Relaxed surfaces of Al14Mn12Tl3 (P4/mmm)

Miller indices refer to the conventional cell with roughly a = 3.9 Å, c = 30.3 Å. A slab's termination, or an adsorbate's site, needn't be the most stable one. Unless it was free, the lattice is the bulk crystal's, which may come from another functional.

A (001) slab (28 Al, 24 Mn and 6 Tl atoms), relaxed in r2SCAN:
58
Lattice="3.9326 0 0 0 7.8653 0 0 0 44.5001" pbc="T T F"
Tl 0 4.359 8.866
Tl 0 7.439 8.866
Tl 1.966 1.966 9.01
Al 0 1.966 11.515
Al 1.966 3.938 11.519
Al 0 5.899 11.545
Al 1.966 7.86 11.519
Mn 0 0 13.281
Mn 1.966 1.966 13.268
Mn 0 3.932 13.281
Mn 1.966 5.899 13.283
Al 1.966 0.003 15.068
Al 0 1.966 15.069
Al 1.966 3.929 15.068
Al 0 5.899 15.068
Mn 1.966 5.899 16.85
Mn 0 0.002 16.855
Mn 1.966 1.966 16.854
Mn 0 3.931 16.855
Al 1.966 0 18.648
Al 0 1.966 18.649
Al 1.966 3.933 18.648
Al 0 5.899 18.647
Mn 0 0 20.449
Mn 1.966 1.966 20.45
Mn 0 3.933 20.449
Mn 1.966 5.899 20.448
Al 1.966 0 22.245
Al 0 1.966 22.246
Al 1.966 3.933 22.245
Al 0 5.899 22.245
Mn 0 0 24.043
Mn 1.966 1.966 24.043
Mn 0 3.933 24.043
Mn 1.966 5.899 24.041
Al 1.966 0 25.843
Al 0 1.966 25.843
Al 1.966 3.932 25.843
Al 0 5.899 25.842
Mn 1.966 1.966 27.641
Mn 0 3.934 27.636
Mn 1.966 5.899 27.636
Mn 0 7.864 27.636
Al 0 1.966 29.423
Al 1.966 3.936 29.422
Al 0 5.899 29.422
Al 1.966 7.862 29.422
Mn 0 0 31.21
Mn 1.966 1.966 31.207
Mn 0 3.933 31.21
Mn 1.966 5.899 31.223
Al 0 1.966 32.946
Al 1.966 0.006 32.971
Al 1.966 3.927 32.971
Al 0 5.899 32.975
Tl 1.966 5.899 35.481
Tl 0 0.426 35.625
Tl 0 3.506 35.625

A (102) slab (42 Al, 36 Mn and 9 Tl atoms, net moment 0.1 μB), relaxed in r2SCAN with the first 51 atoms held:
87
Lattice="3.9326 0 0 0 31.1107 0 0 0 29.9038" pbc="T T F"
Al 1.966 17.792 11.595
Mn 0 3.208 11.849
Mn 1.966 26.889 11.94
Mn 0 19.485 12.037
Al 1.966 4.937 12.3
Tl 1.966 13.07 12.393
Al 0 28.625 12.393
Al 1.966 21.202 12.486
Mn 0 6.654 12.749
Mn 1.966 30.361 12.847
Mn 0 22.931 12.938
Al 1.966 8.348 13.192
Al 0 0.982 13.299
Al 1.966 24.66 13.389
Al 0 17.295 13.497
Mn 1.966 2.712 13.751
Tl 0 10.605 13.781
Mn 0 26.395 13.843
Mn 1.966 18.977 13.937
Al 0 4.44 14.203
Al 1.966 28.128 14.296
Al 0 20.705 14.388
Mn 1.966 6.168 14.654
Mn 0 29.861 14.748
Tl 0 14.541 14.81
Mn 1.966 22.433 14.84
Al 0 7.851 15.094
Al 1.966 0.485 15.202
Al 0 24.163 15.292
Al 1.966 16.797 15.399
Mn 0 2.214 15.653
Mn 1.966 25.895 15.744
Mn 0 18.491 15.842
Al 1.966 3.943 16.105
Tl 1.966 12.076 16.198
Al 0 27.631 16.198
Al 1.966 20.208 16.291
Mn 0 5.66 16.554
Mn 0 21.937 16.743
Mn 1.966 29.367 16.652
Al 1.966 7.354 16.996
Al 0 31.099 17.104
Al 1.966 23.666 17.194
Al 0 16.3 17.302
Mn 1.966 1.718 17.556
Tl 0 9.611 17.586
Mn 0 25.401 17.648
Mn 1.966 17.983 17.742
Al 0 3.446 18.008
Al 1.966 27.134 18.1
Al 0 19.711 18.193
Tl 0 17.459 6.128
Al 1.966 19.003 7.754
Mn 0 20.622 8.2
Tl 1.966 15.932 8.663
Al 1.966 22.258 8.656
Mn 0 23.954 9.076
Al 0 18.354 9.606
Al 1.966 25.662 9.567
Mn 0 27.407 9.985
Mn 1.966 20.021 10.158
Al 1.966 29.128 10.484
Al 0 21.737 10.581
Mn 0 30.873 10.898
Mn 1.966 23.436 11.033
Tl 0 15.426 11.227
Al 1.966 1.485 11.394
Al 0 25.162 11.469
Mn 1.966 5.16 18.431
Mn 0 28.869 18.571
Mn 1.966 21.424 18.682
Al 0 6.857 18.91
Al 1.966 30.599 19.033
Al 0 23.167 19.1
Mn 0 1.206 19.476
Mn 1.966 24.889 19.593
Al 1.966 2.932 19.916
Al 0 26.626 20.017
Mn 0 4.646 20.319
Mn 1.966 28.348 20.509
Al 1.966 6.302 20.851
Al 0 30.097 20.938
Mn 1.966 0.711 21.422
Tl 0 8.638 21.398
Al 0 2.439 21.849
Mn 1.966 4.1 22.284
Al 0 5.697 22.712

A (001) slab (14 Al, 12 Mn and 3 Tl atoms, net moment 0.2 μB), relaxed in r2SCAN with the first 22 atoms held:
29
Lattice="3.9326 0 0 0 3.9326 0 0 0 42.4661" pbc="T T F"
Al 1.966 0 11.567
Al 0 1.966 11.567
Mn 0 0 13.317
Mn 1.966 1.966 13.306
Al 1.966 0 15.092
Al 0 1.966 15.092
Mn 0 0 16.879
Mn 1.966 1.966 16.878
Al 1.966 0 18.666
Al 0 1.966 18.666
Mn 0 0 20.459
Mn 1.966 1.966 20.456
Al 1.966 0 22.25
Al 0 1.966 22.25
Mn 0 0 24.041
Mn 1.966 1.966 24.044
Al 1.966 0 25.834
Al 0 1.966 25.834
Mn 0 0 27.621
Mn 1.966 1.966 27.622
Al 1.966 0 29.408
Al 0 1.966 29.408
Tl 1.966 1.966 7.544
Tl 0 0 9.306
Mn 0 0 31.212
Mn 1.966 1.966 31.175
Al 1.966 0 32.95
Al 0 1.966 32.95
Tl 0 0 35.372

A (101) slab (42 Al, 36 Mn and 9 Tl atoms, net moment 0.1 μB), relaxed in r2SCAN with the first 36 atoms held:
87
Lattice="3.9326 0 0 0 30.3559 0 0 0 27.219" pbc="T T F"
Al 0 2.79 11.3
Al 1.966 18.744 11.402
Mn 1.966 4.563 11.532
Mn 0 20.479 11.628
Al 0 6.334 11.763
Al 1.966 22.239 11.858
Mn 1.966 8.105 11.995
Mn 0 24.011 12.09
Al 0 9.829 12.22
Al 1.966 25.783 12.321
Mn 0 27.561 12.554
Tl 1.966 14.159 12.786
Al 1.966 29.337 12.786
Mn 0 0.757 13.018
Al 1.966 2.535 13.25
Al 0 18.489 13.351
Mn 0 4.307 13.482
Mn 1.966 20.213 13.577
Al 1.966 6.079 13.713
Al 0 21.984 13.808
Mn 0 7.838 13.943
Mn 1.966 23.755 14.04
Al 1.966 9.574 14.17
Al 0 25.528 14.271
Tl 0 11.887 14.472
Mn 1.966 27.303 14.503
Al 0 29.082 14.735
Mn 1.966 0.505 14.968
Tl 0 15.921 14.999
Al 0 2.28 15.2
Al 1.966 18.234 15.301
Mn 1.966 4.053 15.431
Mn 0 19.97 15.528
Al 0 5.824 15.663
Al 1.966 21.729 15.758
Mn 1.966 7.595 15.894
Tl 0 17.037 7.021
Al 1.966 19.243 7.517
Mn 0 20.99 7.709
Al 1.966 22.738 7.923
Mn 0 24.523 8.095
Al 1.966 26.293 8.391
Mn 0 28.078 8.579
Al 1.966 29.854 8.859
Tl 1.966 14.869 9.01
Mn 0 1.284 9.057
Al 1.966 3.054 9.34
Al 0 19.011 9.446
Mn 0 4.831 9.524
Mn 1.966 20.745 9.688
Al 1.966 6.587 9.796
Al 0 22.507 9.888
Mn 0 8.339 10.017
Mn 1.966 24.259 10.117
Al 1.966 10.089 10.276
Al 0 26.033 10.341
Tl 0 12.309 10.363
Mn 1.966 27.812 10.582
Al 0 29.594 10.81
Mn 1.966 1.016 11.053
Tl 0 16.463 11.17
Mn 0 23.49 16.011
Al 0 9.33 16.135
Al 1.966 25.259 16.247
Mn 0 27.04 16.473
Tl 1.966 13.62 16.711
Al 1.966 28.823 16.713
Mn 0 0.252 16.94
Al 1.966 2.033 17.182
Al 0 17.991 17.263
Mn 0 3.801 17.408
Mn 1.966 19.696 17.493
Al 1.966 5.557 17.629
Al 0 21.443 17.742
Mn 0 7.308 17.815
Mn 1.966 23.212 18.001
Al 1.966 9.06 18.108
Al 0 25.004 18.197
Tl 0 11.388 18.454
Mn 1.966 26.781 18.47
Al 0 28.566 18.668
Mn 1.966 30.342 18.938
Al 0 1.775 19.13
Mn 1.966 3.551 19.407
Al 0 5.332 19.613
Mn 1.966 7.061 19.812
Al 0 8.734 20.026

A (113) slab (56 Al, 48 Mn and 12 Tl atoms), relaxed in r2SCAN with the first 42 atoms held:
116
Lattice="5.5616 0 0 2.7808 31.2347 0 0 0 24.5373" pbc="T T F"
Tl 2.781 10.315 10.386
Al 4.171 16.855 10.755
Al 6.952 16.855 10.755
Mn 2.781 22.344 10.834
Mn 5.562 22.345 10.834
Tl 5.562 12.275 10.929
Al 4.171 27.893 10.929
Al 6.952 27.893 10.929
Mn 2.781 2.206 11.024
Mn 5.562 2.205 11.023
Al 1.39 7.696 11.102
Al 4.171 7.696 11.102
Tl 2.781 14.235 11.472
Al 4.171 20.252 11.697
Al 6.952 20.252 11.697
Mn 2.781 25.792 11.789
Mn 5.562 25.795 11.79
Al 1.39 0.112 11.886
Al 4.171 0.112 11.886
Mn 2.781 5.648 11.978
Mn 5.562 5.637 11.975
Mn 2.781 18.17 12.563
Mn 5.562 18.159 12.56
Al 4.171 23.696 12.651
Al 6.952 23.696 12.651
Mn 5.562 29.247 12.747
Mn 2.781 29.25 12.748
Al 1.39 3.556 12.841
Al 4.171 3.556 12.841
Tl 5.562 9.572 13.065
Al 4.171 16.112 13.435
Al 6.952 16.112 13.435
Mn 2.781 21.603 13.514
Mn 5.562 21.602 13.514
Tl 2.781 11.532 13.609
Al 4.171 27.15 13.609
Al 6.952 27.15 13.609
Mn 2.781 1.462 13.703
Mn 5.562 1.463 13.703
Al 1.39 6.953 13.782
Al 4.171 6.953 13.782
Tl 5.562 13.493 14.152
Mn 2.781 20.684 6.786
Mn 5.562 20.708 6.78
Al 4.17 25.25 7.307
Al 6.954 25.251 7.307
Mn 2.781 30.748 7.401
Mn 5.562 30.75 7.401
Al 1.39 5.095 7.505
Al 4.172 5.095 7.505
Al 4.163 18.617 7.652
Al 6.96 18.617 7.652
Tl 5.562 11.068 7.972
Mn 2.781 23.112 8.038
Mn 5.562 23.118 8.039
Mn 2.781 2.932 8.208
Mn 5.562 2.939 8.227
Tl 5.561 15.996 8.185
Al 4.171 28.599 8.151
Al 6.952 28.598 8.151
Tl 2.781 14.47 8.337
Al 1.382 8.348 8.392
Al 4.18 8.348 8.392
Al 4.172 21.021 9.059
Al 6.951 21.021 9.059
Mn 2.781 26.554 9.083
Mn 5.562 26.555 9.082
Al 1.389 0.877 9.213
Al 4.172 0.877 9.213
Mn 2.781 6.376 9.291
Mn 5.562 6.357 9.296
Mn 2.781 18.919 9.904
Mn 5.562 18.931 9.913
Al 4.171 24.443 9.946
Al 6.952 24.443 9.946
Al 1.392 4.278 10.133
Al 4.169 4.278 10.133
Mn 2.781 29.98 10.092
Mn 5.562 29.981 10.091
Al 4.173 19.53 14.404
Al 6.95 19.53 14.404
Mn 2.781 25.062 14.446
Mn 5.562 25.061 14.447
Mn 2.781 4.877 14.624
Mn 5.562 4.889 14.633
Al 4.171 30.599 14.591
Al 6.952 30.599 14.591
Mn 5.561 17.431 15.247
Mn 2.781 17.451 15.242
Al 4.17 22.931 15.325
Al 6.953 22.931 15.325
Al 1.391 2.787 15.478
Al 4.17 2.787 15.478
Mn 2.781 28.488 15.454
Mn 5.562 28.488 15.456
Al 1.399 15.46 16.145
Al 4.163 15.459 16.145
Tl 5.562 9.338 16.2
Mn 2.781 20.869 16.31
Mn 5.562 20.875 16.329
Tl 2.781 7.812 16.352
Al 4.171 26.444 16.386
Al 6.952 26.444 16.386
Mn 2.781 0.69 16.498
Mn 5.562 0.696 16.5
Tl 2.78 12.74 16.565
Al 1.382 5.191 16.886
Al 4.179 5.191 16.886
Al 4.171 18.713 17.032
Al 6.952 18.713 17.032
Mn 2.781 24.294 17.136
Mn 5.562 24.292 17.136
Al 4.17 29.792 17.23
Al 6.953 29.792 17.23
Mn 2.781 3.1 17.757
Mn 5.562 3.124 17.751

A (100) slab (42 Al, 36 Mn and 9 Tl atoms), relaxed in r2SCAN with the first 29 atoms held:
87
Lattice="3.9326 0 0 0 30.1001 0 0 0 24.2316" pbc="T T F"
Al 1.966 0 11.133
Mn 0 1.791 11.133
Al 1.966 3.584 11.133
Mn 0 5.371 11.133
Al 1.966 7.158 11.133
Mn 0 8.933 11.133
Al 1.966 10.683 11.133
Tl 0 13.016 11.133
Tl 0 17.084 11.133
Al 1.966 19.417 11.133
Mn 0 21.167 11.133
Al 1.966 22.942 11.133
Mn 0 24.729 11.133
Al 1.966 26.516 11.133
Mn 0 28.309 11.133
Al 0 0 13.099
Mn 1.966 1.794 13.099
Al 0 3.584 13.099
Mn 1.966 5.372 13.099
Al 0 7.158 13.099
Mn 1.966 8.944 13.099
Al 0 10.683 13.099
Tl 1.966 15.05 13.099
Al 0 19.417 13.099
Mn 1.966 21.156 13.099
Al 0 22.942 13.099
Mn 1.966 24.728 13.099
Al 0 26.516 13.099
Mn 1.966 28.306 13.099
Tl 0 12.971 7.047
Tl 0 17.128 7.048
Mn 0 1.794 7.126
Mn 0 5.381 7.109
Mn 0 24.719 7.109
Mn 0 28.306 7.126
Al 1.966 0 7.168
Al 1.966 3.587 7.171
Al 1.966 7.174 7.163
Mn 0 8.937 7.176
Al 1.966 10.701 7.213
Al 1.966 19.399 7.213
Mn 0 21.162 7.176
Al 1.966 22.926 7.163
Al 1.966 26.513 7.171
Al 0 0 9.139
Mn 1.966 1.795 9.145
Al 0 3.592 9.138
Mn 1.966 5.384 9.143
Al 0 7.152 9.144
Tl 1.966 15.049 9.113
Al 0 22.948 9.144
Mn 1.966 24.716 9.143
Al 0 26.508 9.138
Mn 1.966 28.305 9.145
Mn 1.966 8.926 9.173
Al 0 10.671 9.159
Al 0 19.429 9.16
Mn 1.966 21.174 9.173
Mn 0 8.884 15.046
Mn 0 21.216 15.045
Al 1.966 0 15.093
Mn 0 1.799 15.086
Al 1.966 3.593 15.095
Mn 0 5.373 15.09
Al 1.966 7.139 15.083
Al 1.966 10.643 15.129
Tl 0 12.913 15.078
Tl 0 17.187 15.079
Al 1.966 19.457 15.128
Al 1.966 22.961 15.083
Mn 0 24.727 15.09
Al 1.966 26.507 15.095
Mn 0 28.301 15.086
Tl 1.966 15.048 16.724
Al 0 0 17.065
Mn 1.966 1.794 17.103
Al 0 3.589 17.064
Mn 1.966 5.381 17.106
Al 0 7.163 17.086
Mn 1.966 8.89 17.069
Al 0 10.559 17.091
Al 0 19.54 17.091
Mn 1.966 21.21 17.069
Al 0 22.937 17.086
Mn 1.966 24.719 17.106
Al 0 26.512 17.064
Mn 1.966 28.306 17.103

A (114) slab (56 Al, 48 Mn and 12 Tl atoms, net moment 0.2 μB), relaxed in r2SCAN with the first 45 atoms held:
116
Lattice="5.5616 0 0 0 32.0895 0 0 0 24.4031" pbc="T T F"
Mn 0 3.11 10.493
Mn 2.781 3.111 10.493
Tl 2.781 11.245 10.535
Mn 0 27.515 10.618
Mn 2.781 27.518 10.619
Mn 2.781 19.844 10.748
Mn 0 19.855 10.752
Al 1.39 8.575 11.03
Al 4.171 8.575 11.03
Al 1.39 0.952 11.178
Al 4.171 0.952 11.178
Tl 0 13.153 11.24
Al 1.39 25.354 11.301
Al 4.171 25.354 11.301
Al 1.39 17.731 11.449
Al 4.171 17.731 11.449
Mn 0 6.451 11.728
Mn 2.781 6.462 11.732
Tl 2.781 15.061 11.945
Mn 0 30.881 11.862
Mn 2.781 30.878 11.86
Mn 0 23.196 11.986
Mn 2.781 23.195 11.986
Al 1.39 4.305 12.417
Al 4.171 4.305 12.417
Al 1.39 28.716 12.544
Al 4.171 28.716 12.544
Al 1.39 21.037 12.671
Al 4.171 21.037 12.671
Mn 0 2.147 13.102
Mn 2.781 2.146 13.101
Tl 0 10.281 13.143
Mn 0 26.554 13.227
Mn 2.781 26.551 13.226
Mn 0 18.88 13.356
Mn 2.781 18.891 13.36
Al 1.39 7.611 13.639
Al 4.171 7.611 13.639
Tl 2.781 12.189 13.848
Al 1.39 32.078 13.786
Al 4.171 32.078 13.786
Al 1.39 24.39 13.91
Al 4.171 24.39 13.91
Al 1.39 16.767 14.057
Al 4.171 16.767 14.057
Al 1.387 6.273 7.239
Al 4.174 6.273 7.239
Al 1.39 30.702 7.359
Al 4.172 30.702 7.359
Al 1.39 23.046 7.48
Al 4.171 23.046 7.48
Mn 0 4.099 7.866
Mn 2.781 4.1 7.857
Mn 0 28.511 7.98
Mn 2.781 28.512 7.979
Mn 0 20.866 8.078
Mn 2.781 20.858 8.072
Tl 0 12.083 8.167
Al 1.387 9.405 8.332
Al 4.174 9.405 8.332
Al 1.392 1.877 8.455
Al 4.17 1.877 8.455
Al 1.391 26.279 8.57
Al 4.171 26.279 8.57
Tl 2.781 14.284 8.742
Al 1.395 18.755 8.769
Al 4.166 18.755 8.769
Mn 0 7.406 9.13
Mn 2.781 7.409 9.12
Tl 0 16.124 9.246
Mn 0 31.87 9.234
Mn 2.781 31.869 9.233
Mn 0 24.192 9.366
Mn 2.781 24.193 9.358
Al 1.39 5.276 9.81
Al 4.171 5.276 9.81
Al 1.389 29.707 9.931
Al 4.172 29.707 9.931
Al 1.392 22.021 10.05
Al 4.17 22.021 10.05
Mn 0 5.491 14.299
Mn 2.781 5.486 14.291
Mn 0 29.924 14.437
Mn 2.781 29.927 14.437
Mn 0 22.237 14.552
Mn 2.781 22.243 14.551
Tl 0 13.982 14.675
Al 1.391 3.338 14.974
Al 4.17 3.338 14.974
Al 1.391 27.744 15.128
Al 4.171 27.744 15.128
Al 1.388 20.084 15.252
Al 4.173 20.084 15.252
Mn 0 1.177 15.816
Mn 2.781 1.17 15.811
Mn 0 25.613 15.959
Mn 2.781 25.611 15.954
Mn 0 17.962 16.065
Mn 2.781 17.984 16.061
Tl 2.781 8.327 16.242
Tl 0 9.967 16.263
Al 1.389 31.082 16.473
Al 4.172 31.082 16.473
Al 1.384 5.653 16.555
Al 4.177 5.653 16.555
Al 1.399 15.789 16.648
Al 4.162 15.789 16.648
Al 1.39 23.392 16.587
Al 4.171 23.392 16.587
Tl 2.781 13.05 16.933
Mn 0 28.882 17.07
Mn 2.781 28.884 17.069
Mn 0 21.202 17.198
Mn 2.781 21.204 17.184
Mn 0 3.531 17.254
Mn 2.781 3.506 17.258

A (114) slab (56 Al, 48 Mn and 12 Tl atoms, net moment 0.4 μB), relaxed in r2SCAN with the first 49 atoms held:
116
Lattice="5.5616 0 0 0 32.0895 0 0 0 24.7065" pbc="T T F"
Mn 0 4.075 10.366
Mn 2.781 4.074 10.366
Tl 0 12.209 10.408
Mn 0 28.482 10.492
Mn 2.781 28.479 10.491
Mn 0 20.808 10.621
Mn 2.781 20.819 10.625
Al 1.39 9.539 10.903
Al 4.171 9.539 10.903
Al 1.39 1.916 11.051
Al 4.171 1.916 11.051
Tl 2.781 14.117 11.113
Al 1.39 26.318 11.174
Al 4.171 26.318 11.174
Al 1.39 18.695 11.322
Al 4.171 18.695 11.322
Mn 0 7.426 11.605
Mn 2.781 7.415 11.601
Mn 0 31.842 11.733
Mn 2.781 31.845 11.734
Tl 0 16.025 11.818
Mn 0 24.159 11.859
Mn 2.781 24.16 11.859
Al 1.39 5.269 12.29
Al 4.171 5.269 12.29
Al 1.39 29.68 12.417
Al 4.171 29.68 12.417
Al 1.39 22.001 12.544
Al 4.171 22.001 12.544
Mn 0 3.11 12.974
Mn 2.781 3.111 12.975
Tl 2.781 11.245 13.016
Mn 0 27.515 13.099
Mn 2.781 27.518 13.1
Mn 2.781 19.844 13.229
Mn 0 19.855 13.233
Al 1.39 8.575 13.512
Al 4.171 8.575 13.512
Al 1.39 0.952 13.659
Al 4.171 0.952 13.659
Tl 0 13.153 13.721
Al 1.39 25.354 13.783
Al 4.171 25.354 13.783
Al 1.39 17.731 13.93
Al 4.171 17.731 13.93
Mn 0 6.451 14.209
Mn 2.781 6.462 14.213
Mn 0 30.881 14.343
Mn 2.781 30.878 14.342
Al 1.39 31.675 7.229
Al 4.172 31.675 7.229
Al 1.391 24.008 7.353
Al 4.171 24.008 7.353
Mn 0 5.076 7.751
Mn 2.781 5.071 7.761
Mn 2.781 29.481 7.849
Mn 0 21.819 7.947
Mn 0 29.48 7.852
Tl 2.781 13.148 7.982
Mn 2.781 21.828 7.952
Al 1.39 2.862 8.315
Al 4.171 2.862 8.315
Al 1.39 10.496 8.288
Al 4.172 10.496 8.288
Al 1.39 27.246 8.441
Al 4.171 27.246 8.441
Tl 0 15.217 8.615
Al 1.387 19.715 8.644
Al 4.175 19.715 8.644
Mn 0 8.334 8.877
Mn 2.781 8.343 8.922
Mn 0 0.763 9.099
Mn 2.781 0.763 9.097
Tl 2.781 17.078 9.131
Mn 0 25.159 9.229
Mn 2.781 25.159 9.234
Al 1.391 6.231 9.692
Al 4.171 6.231 9.692
Al 1.391 30.682 9.805
Al 4.171 30.682 9.805
Al 1.39 22.987 9.922
Al 4.172 22.987 9.922
Mn 0 23.21 14.423
Mn 2.781 23.203 14.423
Tl 2.781 15.024 14.495
Al 1.391 4.274 14.907
Al 4.17 4.274 14.907
Al 1.39 28.697 15.017
Al 4.172 28.697 15.017
Al 1.391 21.055 15.121
Al 4.171 21.055 15.121
Mn 0 2.102 15.608
Mn 2.781 2.101 15.612
Tl 0 10.181 15.707
Mn 0 26.566 15.831
Mn 2.781 26.567 15.835
Mn 0 18.946 15.908
Mn 2.781 18.953 15.949
Al 1.395 7.559 16.195
Al 4.166 7.559 16.195
Tl 2.781 11.984 16.227
Al 1.391 0.009 16.39
Al 4.171 0.009 16.39
Al 1.391 24.347 16.46
Al 4.17 24.347 16.46
Al 1.39 16.796 16.554
Al 4.172 16.796 16.554
Tl 0 14.127 16.849
Mn 0 5.44 16.877
Mn 2.781 5.447 16.883
Mn 0 29.886 16.948
Mn 2.781 29.886 16.949
Mn 0 22.164 17.06
Mn 2.781 22.158 17.07
Al 1.39 3.261 17.483
Al 4.171 3.261 17.483

A (113) slab (56 Al, 48 Mn and 12 Tl atoms), relaxed in r2SCAN with the first 58 atoms held:
116
Lattice="5.5616 0 0 2.7808 31.2347 0 0 0 25.8843" pbc="T T F"
Mn 2.781 20.387 10.553
Mn 5.562 20.398 10.556
Al 4.171 25.924 10.645
Al 6.952 25.924 10.645
Mn 2.781 0.243 10.742
Mn 5.562 0.24 10.741
Al 1.39 5.784 10.834
Al 4.171 5.784 10.834
Tl 2.781 11.801 11.059
Al 4.171 18.34 11.429
Al 6.952 18.34 11.429
Mn 2.781 23.83 11.507
Mn 5.562 23.831 11.508
Tl 5.562 13.761 11.602
Al 4.171 29.378 11.602
Al 6.952 29.378 11.602
Mn 2.781 3.691 11.697
Mn 5.562 3.69 11.697
Al 1.39 9.181 11.776
Al 4.171 9.181 11.776
Tl 2.781 15.721 12.145
Al 4.171 21.737 12.37
Al 6.952 21.737 12.37
Mn 2.781 27.278 12.463
Mn 5.562 27.281 12.464
Al 1.39 1.597 12.56
Al 4.171 1.597 12.56
Mn 5.562 7.123 12.648
Mn 2.781 7.134 12.651
Mn 5.562 19.645 13.233
Mn 2.781 19.656 13.236
Al 4.171 25.181 13.325
Al 6.952 25.181 13.325
Mn 2.781 30.735 13.421
Mn 5.562 30.732 13.42
Al 1.39 5.042 13.514
Al 4.171 5.042 13.514
Tl 5.562 11.058 13.739
Al 4.171 17.597 14.108
Al 6.952 17.597 14.108
Mn 2.781 23.088 14.187
Mn 5.562 23.087 14.187
Tl 2.781 13.018 14.282
Al 4.171 28.635 14.282
Al 6.952 28.635 14.282
Mn 2.781 2.948 14.377
Mn 5.562 2.949 14.377
Al 1.39 8.439 14.456
Al 4.171 8.439 14.456
Tl 5.562 14.978 14.825
Al 4.171 20.994 15.05
Al 6.952 20.994 15.05
Mn 2.781 26.538 15.144
Mn 5.562 26.535 15.143
Al 1.39 0.855 15.239
Al 4.171 0.855 15.239
Mn 2.781 6.38 15.328
Mn 5.562 6.391 15.331
Al 1.39 3.136 7.211
Al 4.172 3.136 7.211
Mn 2.781 21.195 7.822
Mn 5.562 21.206 7.825
Mn 2.781 1.021 8.022
Mn 5.562 1.021 8.021
Al 1.39 6.553 8.184
Al 4.172 6.553 8.184
Tl 5.562 12.461 8.625
Al 4.165 19.15 8.651
Al 6.958 19.15 8.651
Mn 2.781 24.628 8.773
Mn 5.562 24.633 8.772
Al 4.173 30.1 8.841
Al 6.951 30.1 8.841
Mn 2.781 4.494 8.962
Mn 5.562 4.501 8.969
Al 1.393 9.807 9.034
Al 4.168 9.807 9.034
Tl 2.781 14.729 9.027
Tl 5.562 16.581 9.361
Al 4.17 22.524 9.667
Al 6.954 22.524 9.667
Mn 2.781 27.977 9.681
Mn 5.562 27.975 9.684
Al 1.39 2.388 9.867
Al 4.171 2.388 9.867
Mn 2.781 7.846 9.947
Mn 5.562 7.848 9.96
Mn 2.781 18.93 15.924
Mn 5.562 18.933 15.938
Al 4.171 24.39 16.018
Al 6.952 24.39 16.018
Al 1.389 4.254 16.217
Al 4.173 4.254 16.217
Mn 2.781 30.036 16.203
Mn 5.562 30.038 16.2
Tl 2.781 10.197 16.524
Tl 5.562 12.046 16.856
Al 4.174 16.972 16.851
Al 6.949 16.972 16.851
Mn 2.781 22.278 16.915
Mn 5.562 22.284 16.922
Al 4.173 27.914 17.044
Al 6.951 27.914 17.044
Mn 2.781 2.146 17.112
Mn 5.562 2.15 17.112
Al 1.384 7.629 17.233
Al 4.177 7.629 17.233
Tl 2.781 14.319 17.258
Al 4.17 20.225 17.7
Al 6.953 20.225 17.7
Mn 2.781 25.758 17.864
Mn 5.562 25.758 17.862
Mn 2.781 5.573 18.06
Mn 5.562 5.584 18.062
Al 4.17 23.642 18.673
Al 6.953 23.642 18.673

A (112) slab (56 Al, 48 Mn and 12 Tl atoms, net moment 0.3 μB), relaxed in r2SCAN with the first 44 atoms held:
116
Lattice="5.5616 0 0 0 30.6096 0 0 0 25.1959" pbc="T T F"
Al 1.39 21.802 10.575
Al 4.171 21.802 10.575
Mn 0 0.248 10.834
Mn 2.781 0.245 10.834
Tl 0 15.789 10.878
Al 1.39 9.242 11.082
Al 4.171 9.242 11.082
Al 1.39 25.317 11.224
Al 4.171 25.317 11.224
Mn 0 3.767 11.484
Mn 2.781 3.766 11.484
Mn 0 19.805 11.62
Mn 2.781 19.793 11.618
Al 1.39 28.841 11.876
Al 4.171 28.841 11.876
Mn 0 7.28 12.133
Mn 2.781 7.268 12.131
Mn 0 23.307 12.267
Mn 2.781 23.306 12.267
Al 1.39 1.756 12.527
Al 4.171 1.756 12.527
Al 1.39 17.83 12.669
Al 4.171 17.83 12.669
Tl 2.781 11.284 12.873
Mn 0 26.827 12.917
Mn 2.781 26.824 12.917
Al 1.39 5.271 13.176
Al 4.171 5.271 13.176
Tl 0 13.284 13.243
Al 1.39 21.297 13.309
Al 4.171 21.297 13.309
Tl 2.781 15.284 13.612
Mn 0 30.35 13.568
Mn 2.781 30.353 13.569
Al 1.39 8.737 13.817
Al 4.171 8.737 13.817
Al 1.39 24.811 13.959
Al 4.171 24.811 13.959
Mn 0 3.261 14.219
Mn 2.781 3.262 14.219
Mn 0 19.288 14.352
Mn 2.781 19.299 14.354
Al 1.39 28.336 14.61
Al 4.171 28.336 14.61
Al 1.377 18.955 7.168
Al 4.185 18.955 7.168
Mn 0 27.816 7.464
Mn 2.781 27.818 7.462
Al 1.393 6.327 7.728
Al 4.169 6.327 7.728
Tl 2.781 12.255 7.73
Tl 0 14.586 7.846
Al 1.393 22.351 7.867
Al 4.168 22.351 7.867
Mn 0 0.816 8.049
Mn 2.781 0.814 8.048
Tl 2.781 16.408 8.029
Al 1.397 9.605 8.3
Al 4.165 9.605 8.3
Al 1.391 25.756 8.401
Al 4.171 25.756 8.401
Mn 0 4.238 8.624
Mn 2.781 4.246 8.635
Mn 0 20.367 8.837
Mn 2.781 20.374 8.832
Al 1.39 29.397 9.104
Al 4.172 29.397 9.104
Mn 0 7.748 9.398
Mn 2.781 7.743 9.411
Mn 0 23.813 9.504
Mn 2.781 23.818 9.503
Al 1.391 2.273 9.786
Al 4.171 2.273 9.786
Al 1.395 18.38 9.898
Al 4.166 18.38 9.898
Tl 0 11.809 9.982
Mn 0 27.34 10.198
Mn 2.781 27.342 10.197
Al 1.39 5.746 10.42
Al 4.172 5.746 10.42
Tl 2.781 13.867 10.606
Mn 0 6.775 14.81
Mn 2.781 6.778 14.813
Mn 0 22.803 14.969
Mn 2.781 22.812 14.974
Al 1.39 1.25 15.295
Al 4.171 1.25 15.295
Al 1.39 17.376 15.546
Al 4.171 17.376 15.546
Mn 0 26.316 15.693
Mn 2.781 26.316 15.694
Tl 2.781 12.552 15.826
Al 1.391 4.782 15.855
Al 4.171 4.782 15.855
Tl 0 10.308 16.011
Al 1.389 20.801 16.033
Al 4.172 20.801 16.033
Tl 0 14.772 16.11
Mn 0 29.823 16.363
Mn 2.781 29.824 16.363
Al 1.39 24.35 16.792
Al 4.172 24.35 16.792
Al 1.389 7.397 16.954
Al 4.173 7.397 16.954
Mn 0 2.8 17.066
Mn 2.781 2.806 17.071
Mn 0 18.881 17.217
Mn 2.781 18.872 17.193
Al 1.391 27.808 17.317
Al 4.171 27.808 17.317
Mn 0 22.284 17.739
Mn 2.781 22.28 17.732
Al 1.39 0.731 17.993
Al 4.171 0.731 17.993
Mn 0 5.422 18.041
Mn 2.781 5.439 18.041
